Relaxed surfaces of PdIn3 (Pnma)

Miller indices refer to the conventional cell with roughly a = 7.5 Å, b = 8.4 Å, c = 5.5 Å. A slab's termination, or an adsorbate's site, needn't be the most stable one. Unless it was free, the lattice is the bulk crystal's, which may come from another functional.

A (100) slab (12 In and 4 Pd atoms), relaxed in RPBE with the first 8 atoms held:
16
Lattice="5.7762 0 0 0 8.5729 0 0 0 22.0625" pbc="T T F"
In 2.106 0.462 9.672
In 2.106 3.824 9.672
Pd 3.21 6.43 10.091
In 5.236 2.143 10.96
In 0.54 6.43 11.103
Pd 2.566 2.143 11.971
In 3.67 4.749 12.39
In 3.67 8.111 12.39
In 3.404 2.143 7.242
Pd 0.324 2.143 8.328
In 4.972 4.75 8.588
In 4.972 8.109 8.588
In 0.804 0.464 13.475
In 0.804 3.823 13.475
Pd 5.452 6.43 13.734
In 2.372 6.43 14.82

A (100) slab with H added as an adsorbate (1 H, 12 In and 4 Pd atoms), relaxed in RPBE with the first 9 atoms held:
17
Lattice="5.7762 0 0 0 8.5729 0 0 0 22.0625" pbc="T T F"
In 3.404 2.143 5.992
Pd 0.324 2.143 7.078
In 4.972 4.75 7.338
In 4.972 8.109 7.338
In 2.106 0.462 8.422
In 2.106 3.824 8.422
Pd 3.21 6.43 8.841
In 5.236 2.143 9.71
In 0.54 6.43 9.853
Pd 2.52 2.143 10.708
In 3.808 4.69 11.045
In 3.808 8.169 11.045
In 0.899 0.402 12.195
In 0.901 3.885 12.194
Pd 5.474 6.429 12.652
In 2.56 6.432 13.486
H 4.557 6.425 14.108

A (100) slab with H added as an adsorbate (1 H, 12 In and 4 Pd atoms), relaxed in RPBE with the first 9 atoms held:
17
Lattice="5.7762 0 0 0 8.5729 0 0 0 22.0625" pbc="T T F"
In 3.404 2.143 5.992
Pd 0.324 2.143 7.078
In 4.972 4.75 7.338
In 4.972 8.109 7.338
In 2.106 0.462 8.422
In 2.106 3.824 8.422
Pd 3.21 6.43 8.841
In 5.236 2.143 9.71
In 0.54 6.43 9.853
Pd 2.485 2.143 10.707
In 3.769 4.665 11.108
In 3.769 8.195 11.108
In 0.865 0.465 12.327
In 0.865 3.821 12.327
Pd 5.543 6.43 12.461
In 2.501 6.43 13.322
H 2.968 6.43 15.023

A (100) slab with CO added as an adsorbate (1 C, 12 In, 1 O and 4 Pd atoms), relaxed in RPBE with the first 9 atoms held:
18
Lattice="5.7762 0 0 0 8.5729 0 0 0 22.0625" pbc="T T F"
In 3.404 2.143 5.992
Pd 0.324 2.143 7.078
In 4.972 4.75 7.338
In 4.972 8.109 7.338
In 2.106 0.462 8.422
In 2.106 3.824 8.422
Pd 3.21 6.43 8.841
In 5.236 2.143 9.71
In 0.54 6.43 9.853
Pd 2.547 2.143 10.669
In 3.845 4.662 11.02
In 3.845 8.197 11.02
In 0.899 0.468 12.181
In 0.899 3.818 12.181
Pd 5.514 6.43 12.781
In 2.562 6.43 13.216
C 5.336 6.43 14.745
O 5.349 6.43 15.903

A (100) slab (12 In and 4 Pd atoms), relaxed in RPBE with the first 9 atoms held:
16
Lattice="5.7762 0 0 0 8.5729 0 0 0 22.0625" pbc="T T F"
In 3.404 2.143 5.992
Pd 0.324 2.143 7.078
In 4.972 4.75 7.338
In 4.972 8.109 7.338
In 2.106 0.462 8.422
In 2.106 3.824 8.422
Pd 3.21 6.43 8.841
In 5.236 2.143 9.71
In 0.54 6.43 9.853
Pd 2.404 2.143 10.734
In 3.732 4.631 11.057
In 3.732 8.228 11.057
In 0.789 0.431 12.274
In 0.789 3.856 12.274
Pd 5.382 6.43 12.465
In 2.424 6.43 13.356
